Relaxed structures from a DFT study of an O vacancy in a stack of amorphous SiO2 between Ru(0001) electrodes with 1.1 more O per nm²

They can include metastable forms and reference structures, such as a clean host or a free molecule. Learned potentials proposed many of the starting structures, and made any amorphous part.

A periodic cell (O73Ru75Si36, net moment 1 μB), relaxed in r2SCAN:
184
Lattice="9.7515 0 0 0.3751 9.7442 0 0.5397 -0.2174 29.5115" pbc="T T T"
Ru 9.495 0.432 0.047
Ru 2.325 1.14 0.001
Ru 7.598 2.431 0.039
Ru 0.452 3.089 0.008
Ru 3.141 3.729 0.026
Ru 5.748 4.372 0.038
Ru 8.377 4.996 0.004
Ru 1.29 5.689 0.034
Ru 3.834 6.263 0
Ru 6.505 6.931 0.043
Ru 9.124 7.621 0.05
Ru 4.631 8.868 0.017
Ru 7.257 9.543 0.014
Ru 1.989 8.299 0.075
Ru 6.485 1.339 2.049
Ru 1.233 0.053 2.097
Ru 3.858 0.686 2.057
Ru 9.121 1.979 2.084
Ru 1.988 2.641 2.052
Ru 4.612 3.282 2.068
Ru 7.238 3.936 2.076
Ru 9.87 4.578 2.084
Ru 2.744 5.231 2.103
Ru 5.365 5.887 2.067
Ru 7.979 6.537 2.077
Ru 0.83 7.164 2.116
Ru 3.509 7.821 2.109
Ru 6.123 8.479 2.082
Ru 8.748 9.129 2.086
Ru 9.493 0.482 4.223
Ru 2.38 1.136 4.223
Ru 5.003 1.771 4.215
Ru 7.617 2.421 4.229
Ru 0.497 3.073 4.235
Ru 3.121 3.717 4.227
Ru 5.75 4.37 4.227
Ru 8.378 5.018 4.222
Ru 1.245 5.66 4.225
Ru 3.881 6.317 4.226
Ru 6.496 6.964 4.238
Ru 9.124 7.62 4.24
Ru 1.994 8.267 4.22
Ru 4.626 8.926 4.219
Ru 7.243 9.574 4.225
Ru 1.246 0.038 6.358
Ru 3.871 0.689 6.361
Ru 6.492 1.341 6.393
Ru 9.122 1.99 6.367
Ru 1.992 2.639 6.37
Ru 4.622 3.283 6.381
Ru 7.245 3.938 6.371
Ru 9.865 4.587 6.375
Ru 2.745 5.239 6.381
Ru 5.357 5.879 6.367
Ru 8.003 6.516 6.353
Ru 0.887 7.185 6.357
Ru 3.493 7.84 6.366
Ru 6.107 8.49 6.361
Ru 8.753 9.142 6.354
Ru 9.518 0.507 8.413
Ru 2.371 1.137 8.429
Ru 4.988 1.788 8.424
Ru 7.611 2.403 8.424
Ru 0.52 3.061 8.424
Ru 3.108 3.722 8.426
Ru 5.717 4.341 8.425
Ru 1.29 5.674 8.424
Ru 3.857 6.33 8.425
Ru 6.516 7.019 8.404
Ru 9.105 7.657 8.394
Ru 2.008 8.279 8.423
Ru 4.577 8.917 8.424
Ru 7.259 9.579 8.428
Ru 8.35 4.997 8.456
O 7.786 7.817 10.046
O 8.076 5.173 10.432
Si 8.02 6.611 11.136
O 9.434 6.899 11.908
O 6.744 6.705 12.14
O 5.47 8.991 12.645
O 2.656 0.641 12.837
O 4.17 6.621 12.93
Si 5.601 7.392 13.013
O 1.729 5.691 13.176
Si 0.629 6.903 13.194
O 1.457 8.285 13.347
Si 4.156 0.29 13.457
Si 3.22 5.667 13.841
O 4.906 1.662 13.913
O 3.969 4.223 13.966
Si 2.322 9.443 14.011
O 9.383 6.877 14.478
O 6.072 7.234 14.543
O 3.817 9.1 14.643
Si 4.313 2.891 14.826
O 10.118 2.884 14.755
O 7.903 4.562 14.786
O 1.105 0.469 15.162
O 2.928 2.35 15.424
O 2.932 6.224 15.351
Si 8.616 5.918 15.487
Si 1.4 1.988 15.646
Si 8.974 3.632 15.604
O 5.295 3.188 16.09
Si 6.151 7.31 16.125
O 9.651 4.97 16.326
O 7.629 6.728 16.466
O 6.078 8.849 16.599
O 8.45 2.582 16.752
Si 3.397 6.593 16.838
O 5.026 6.41 16.878
O 1.154 2.322 17.226
O 3.123 8.143 17.24
Si 5.541 2.848 17.662
O 6.185 1.374 17.832
Si 9.506 2.564 18.026
O 2.599 5.746 17.988
Si 6.204 9.572 18.036
O 4.117 2.933 18.441
O 6.543 3.876 18.39
Si 3.447 8.67 18.74
O 9.194 3.959 18.795
O 4.799 9.524 18.829
O 7.305 8.775 18.893
Si 8.312 7.526 19.119
O 2.217 9.596 19.141
O 9.555 1.458 19.212
O 7.566 6.075 19.175
Si 7.73 4.482 19.287
Si 2.655 6.054 19.603
O 3.605 7.375 19.724
Si 3.555 3.156 19.936
Si 1.176 1.029 19.989
O 2.2 2.283 20.16
O 3.229 4.707 20.262
O 1.316 6.465 20.417
O 8.816 7.721 20.651
O 7.641 3.987 20.835
O 4.745 2.785 20.993
O 0.776 0.395 21.406
Si 9.915 6.891 21.479
O 9.382 5.515 22.141
Si 8.398 4.242 22.233
O 3.825 0.876 22.343
Si 4.685 2.242 22.5
O 10.232 7.913 22.695
O 9.224 2.933 22.755
Si 1.248 9.332 22.79
O 6.089 1.742 23.176
O 2.686 8.753 23.214
O 7.692 9.114 23.206
O 7.24 4.554 23.313
O 5.173 8.301 23.421
O 4.08 3.38 23.479
Si 4.055 9.484 23.481
O 0.515 0.73 23.895
Si 6.996 0.754 24.042
Si 6.633 8.186 24.063
Si 9.516 2.142 24.152
O 6.981 6.768 24.647
O 3.795 0.58 24.847
O 8.087 1.63 24.777
Si 7.023 5.126 24.8
Si 4.124 4.064 24.957
O 3.215 5.376 25.058
O 10.204 3.115 25.227
O 6.642 9.452 25.222
O 5.641 4.503 25.337
O 8.218 4.756 25.783
O 3.538 2.953 26.002
Si 3.789 1.392 26.244
O 0.896 5.59 26.168
Si 9.693 4.284 26.285
O 2.703 7.657 26.261
Si 2.451 6.038 26.352
O 5.298 1.288 26.903
Si 6.318 9.521 26.975
O 2.73 0.54 27.135
O 5.042 8.499 27.122
Si 3.326 8.607 27.469
O 7.772 9.197 27.463
O 3.028 5.441 27.744
O 9.597 3.665 27.763
Ru 5.514 1.586 29.508

A periodic cell (O73Ru75Si36), relaxed in r2SCAN:
184
Lattice="9.7515 0 0 0.3751 9.7442 0 0.5397 -0.2174 29.5115" pbc="T T T"
Ru 9.477 0.488 0.011
Ru 5.729 4.431 0.003
Ru 1.269 5.739 0.003
Ru 6.486 6.996 0.016
Ru 9.114 7.678 0.021
Ru 1.974 8.357 0.044
Ru 4.607 8.911 0.005
Ru 7.237 9.595 0.017
Ru 3.84 0.749 2.019
Ru 6.466 1.402 2.013
Ru 9.102 2.041 2.046
Ru 1.967 2.699 2.001
Ru 4.592 3.335 2.016
Ru 7.218 3.997 2.042
Ru 9.845 4.638 2.046
Ru 5.35 5.943 2.036
Ru 1.216 0.113 2.058
Ru 2.724 5.286 2.07
Ru 7.963 6.596 2.051
Ru 0.812 7.222 2.084
Ru 3.486 7.88 2.072
Ru 6.109 8.537 2.062
Ru 8.734 9.189 2.06
Ru 9.476 0.543 4.192
Ru 2.365 1.194 4.184
Ru 4.984 1.83 4.179
Ru 7.599 2.48 4.195
Ru 0.48 3.132 4.2
Ru 3.105 3.773 4.19
Ru 5.73 4.428 4.195
Ru 8.359 5.079 4.193
Ru 1.227 5.719 4.195
Ru 3.864 6.376 4.196
Ru 6.479 7.022 4.211
Ru 9.107 7.676 4.213
Ru 1.976 8.325 4.191
Ru 4.608 8.986 4.189
Ru 7.227 9.634 4.2
Ru 1.23 0.099 6.327
Ru 3.853 0.75 6.334
Ru 9.105 2.051 6.338
Ru 1.974 2.699 6.336
Ru 4.605 3.344 6.349
Ru 7.228 3.999 6.343
Ru 9.846 4.646 6.348
Ru 5.344 5.941 6.343
Ru 7.986 6.575 6.336
Ru 0.869 7.246 6.33
Ru 3.476 7.9 6.336
Ru 6.093 8.547 6.338
Ru 8.737 9.201 6.33
Ru 6.475 1.401 6.364
Ru 2.728 5.297 6.351
Ru 9.499 0.567 8.382
Ru 2.356 1.196 8.395
Ru 4.971 1.849 8.394
Ru 7.598 2.463 8.394
Ru 0.505 3.122 8.394
Ru 3.094 3.783 8.394
Ru 5.699 4.403 8.397
Ru 8.336 5.056 8.443
Ru 1.275 5.732 8.395
Ru 3.839 6.388 8.394
Ru 6.509 7.077 8.394
Ru 9.085 7.717 8.377
Ru 1.994 8.342 8.394
Ru 4.562 8.978 8.395
Ru 7.245 9.645 8.403
O 7.812 7.846 10.057
O 8.09 5.235 10.419
Si 8.084 6.659 11.171
O 9.539 6.908 11.89
O 6.865 6.76 12.243
O 5.475 8.98 12.68
O 2.638 0.598 12.958
O 4.322 6.569 13.07
Si 5.71 7.416 13.141
O 1.827 5.689 13.175
Si 0.686 6.867 13.227
Si 4.16 0.255 13.521
O 1.476 8.254 13.486
Si 3.294 5.63 13.907
O 4.905 1.627 13.956
O 4.022 4.179 14.056
Si 2.353 9.398 14.164
O 9.374 6.777 14.45
O 6.214 7.408 14.672
O 3.875 9.058 14.73
O 10.084 2.722 14.794
O 7.902 4.481 14.81
Si 4.334 2.832 14.91
O 1.179 0.4 15.358
O 2.946 6.183 15.395
O 2.927 2.344 15.506
Si 8.654 5.824 15.502
Si 8.97 3.54 15.618
Si 1.407 1.957 15.764
O 5.367 3.022 16.149
O 9.736 4.871 16.263
Si 6.277 7.298 16.271
O 7.704 6.582 16.552
O 8.422 2.588 16.835
O 5.063 6.413 16.892
Si 3.436 6.57 16.868
O 6.299 8.757 16.943
O 3.072 8.106 17.24
O 1.124 2.41 17.309
Si 5.575 2.756 17.744
O 2.685 5.692 18.02
O 6.251 1.317 18.1
Si 9.473 2.702 18.112
Si 6.15 9.541 18.346
O 4.105 2.854 18.422
O 6.489 3.892 18.424
Si 3.32 8.699 18.727
O 4.229 -0.094 18.791
O 9.086 4.146 18.785
O 2.055 9.6 19.093
O 9.534 1.636 19.334
Si 7.605 4.484 19.413
O 6.908 8.718 19.512
Si 2.769 6.002 19.628
O 7.156 6.024 19.664
O 3.595 7.416 19.717
Si 3.602 3.094 19.933
Si 1.144 1.053 20.029
O 2.222 2.271 20.177
O 3.415 4.674 20.26
Si 7.389 7.459 20.415
O 1.445 6.296 20.49
O 8.999 7.586 20.482
O 7.683 3.732 20.85
O 4.808 2.665 20.944
O 0.804 0.343 21.427
Si 10.005 6.78 21.449
O 9.326 5.443 22.079
Si 8.501 4.049 22.199
O 3.594 1.038 22.436
Si 4.687 2.233 22.487
O 9.461 2.823 22.668
Si 6.76 7.839 22.729
O 10.302 7.821 22.657
Si 1.306 9.259 22.802
O 5.279 8.48 22.976
O 7.799 9.112 22.962
O 5.988 1.565 23.167
O 2.753 8.678 23.21
O 7.371 4.191 23.334
O 4.201 3.499 23.377
Si 4.104 9.492 23.4
O 0.601 0.647 23.94
O 6.952 6.683 23.88
Si 6.964 0.553 23.975
Si 9.532 2.045 24.106
Si 7.067 5.199 24.548
O 8.08 1.527 24.586
O 3.86 0.416 24.876
Si 4.223 4.108 24.877
O 3.225 5.351 25.055
O 10.057 3.107 25.221
O 5.699 4.665 25.239
O 6.707 9.436 25.185
O 8.236 5.058 25.653
O 3.69 2.92 25.881
Si 3.875 1.359 26.182
Si 9.595 4.347 26.207
O 0.934 5.553 26.204
Si 2.481 6.007 26.343
O 2.732 7.631 26.28
Si 6.379 9.472 26.758
O 5.327 1.237 26.97
O 2.775 0.571 27.12
O 5.082 8.508 27.193
Si 3.371 8.632 27.424
O 7.712 9.154 27.543
O 9.41 3.748 27.712
O 3.069 5.423 27.756
Ru 2.846 0.966 29.464
Ru 5.492 1.638 29.452
Ru 8.126 2.283 29.504
Ru 0.962 2.933 29.476
Ru 3.649 3.585 29.489
Ru 8.891 4.835 29.477
Ru 4.346 6.106 29.488

A periodic cell (O73Ru75Si36), relaxed in HSE06:
184
Lattice="9.7515 0 0 0.3751 9.7442 0 0.5397 -0.2174 29.5115" pbc="T T T"
Ru 7.575 2.542 0.039
Ru 0.401 3.188 0.008
Ru 3.094 3.841 0.023
Ru 5.727 4.437 0.044
Ru 8.339 5.038 0.015
Ru 3.762 6.338 0.027
Ru 4.599 8.925 0.042
Ru 9.479 0.481 0.053
Ru 1.28 5.733 0.056
Ru 6.498 7.033 0.051
Ru 9.083 7.722 0.058
Ru 1.974 8.377 0.096
Ru 7.222 9.598 0.074
Ru 3.828 0.771 2.032
Ru 6.455 1.423 2.025
Ru 1.957 2.712 2.007
Ru 4.591 3.355 2.027
Ru 5.346 5.964 2.042
Ru 1.214 0.133 2.069
Ru 9.095 2.062 2.065
Ru 7.205 4.016 2.053
Ru 9.833 4.656 2.065
Ru 2.712 5.303 2.088
Ru 7.958 6.607 2.06
Ru 0.803 7.238 2.092
Ru 3.478 7.897 2.096
Ru 6.103 8.554 2.081
Ru 8.72 9.214 2.072
Ru 9.465 0.568 4.174
Ru 2.362 1.22 4.173
Ru 4.978 1.856 4.161
Ru 7.591 2.5 4.189
Ru 0.477 3.155 4.185
Ru 3.097 3.789 4.166
Ru 5.719 4.453 4.18
Ru 8.355 5.101 4.182
Ru 1.215 5.741 4.191
Ru 3.862 6.395 4.18
Ru 6.473 7.037 4.194
Ru 9.102 7.696 4.191
Ru 1.966 8.341 4.171
Ru 4.603 9.016 4.17
Ru 7.222 9.657 4.186
Ru 1.219 0.119 6.275
Ru 3.853 0.768 6.292
Ru 6.463 1.423 6.321
Ru 9.101 2.071 6.301
Ru 1.966 2.723 6.295
Ru 4.592 3.364 6.314
Ru 7.216 4.022 6.304
Ru 9.832 4.662 6.307
Ru 2.725 5.313 6.312
Ru 5.336 5.965 6.292
Ru 7.98 6.592 6.288
Ru 0.859 7.273 6.287
Ru 3.466 7.922 6.295
Ru 6.079 8.568 6.282
Ru 8.734 9.223 6.281
Ru 9.477 0.599 8.306
Ru 2.347 1.223 8.319
Ru 4.967 1.909 8.319
Ru 7.568 2.48 8.322
Ru 0.511 3.126 8.323
Ru 3.067 3.781 8.31
Ru 5.712 4.393 8.329
Ru 1.29 5.755 8.326
Ru 3.79 6.43 8.317
Ru 6.536 7.122 8.32
Ru 9.037 7.724 8.296
Ru 2.021 8.349 8.318
Ru 4.536 8.975 8.319
Ru 7.265 9.65 8.319
Ru 8.305 5.088 8.361
O 7.821 7.836 9.99
O 8.06 5.229 10.335
Si 8.08 6.641 11.102
O 9.537 6.856 11.837
O 6.873 6.775 12.189
O 5.452 8.972 12.645
O 2.625 0.586 12.919
O 1.856 5.685 13.137
O 4.358 6.533 13.065
Si 5.724 7.414 13.105
Si 0.687 6.837 13.171
O 1.445 8.244 13.424
Si 4.139 0.238 13.495
Si 3.309 5.612 13.894
O 4.884 1.6 13.959
O 4.021 4.156 14.068
Si 2.325 9.38 14.11
O 9.39 6.719 14.401
O 6.237 7.447 14.632
O 3.84 9.032 14.682
O 10.055 2.691 14.778
O 7.896 4.448 14.796
Si 4.318 2.803 14.918
O 1.155 0.375 15.307
O 2.946 6.169 15.376
O 2.9 2.316 15.484
Si 8.659 5.792 15.464
Si 8.953 3.509 15.614
Si 1.382 1.924 15.736
O 5.335 2.979 16.174
O 9.721 4.84 16.248
Si 6.297 7.308 16.227
O 7.712 6.572 16.497
O 8.409 2.562 16.832
O 5.072 6.437 16.839
Si 3.444 6.563 16.843
O 6.346 8.748 16.933
O 3.053 8.087 17.232
O 1.103 2.369 17.281
Si 5.576 2.724 17.768
O 2.721 5.67 18.001
O 6.26 1.289 18.118
Si 9.467 2.669 18.102
Si 6.165 9.508 18.342
O 4.121 2.819 18.469
O 6.491 3.858 18.452
Si 3.322 8.676 18.715
O 4.24 -0.134 18.757
O 9.08 4.108 18.78
O 2.075 9.585 19.107
O 9.551 1.611 19.329
Si 7.614 4.453 19.433
O 6.893 8.678 19.519
Si 2.772 5.986 19.608
O 7.164 5.991 19.7
O 3.598 7.395 19.703
Si 1.157 1.038 20.036
Si 3.605 3.081 19.968
O 2.225 2.258 20.192
O 3.403 4.663 20.262
O 1.437 6.292 20.449
Si 7.384 7.435 20.437
O 8.99 7.576 20.499
O 7.721 3.715 20.874
O 4.789 2.666 21.006
O 0.83 0.343 21.442
Si 10.022 6.776 21.439
O 9.361 5.439 22.081
Si 8.532 4.053 22.222
O 3.589 1.048 22.521
Si 4.685 2.234 22.549
O 10.338 7.819 22.637
O 9.485 2.838 22.718
Si 6.755 7.839 22.767
Si 1.322 9.261 22.818
O 5.281 8.487 23.029
O 7.794 9.103 23.021
O 5.982 1.553 23.222
O 2.758 8.689 23.272
O 4.218 3.505 23.438
O 7.401 4.212 23.351
Si 4.11 9.495 23.473
O 6.951 6.682 23.914
Si 6.964 0.547 24.031
O 0.589 0.641 23.953
Si 9.537 2.043 24.144
O 8.085 1.528 24.616
Si 7.095 5.201 24.577
Si 4.259 4.102 24.939
O 3.876 0.401 24.956
O 3.271 5.344 25.14
O 10.058 3.088 25.277
O 5.742 4.65 25.279
O 6.722 9.452 25.264
O 8.271 5.069 25.675
O 3.736 2.907 25.937
Si 3.9 1.349 26.257
Si 9.612 4.342 26.254
O 0.968 5.532 26.254
O 2.76 7.62 26.349
Si 2.507 6.001 26.413
Si 6.4 9.471 26.84
O 5.346 1.234 27.06
O 2.794 0.575 27.198
O 5.095 8.519 27.284
Si 3.377 8.629 27.496
O 7.731 9.126 27.612
O 9.406 3.763 27.763
O 3.083 5.422 27.833
Ru 2.842 0.956 29.504
Ru 5.485 1.655 29.49
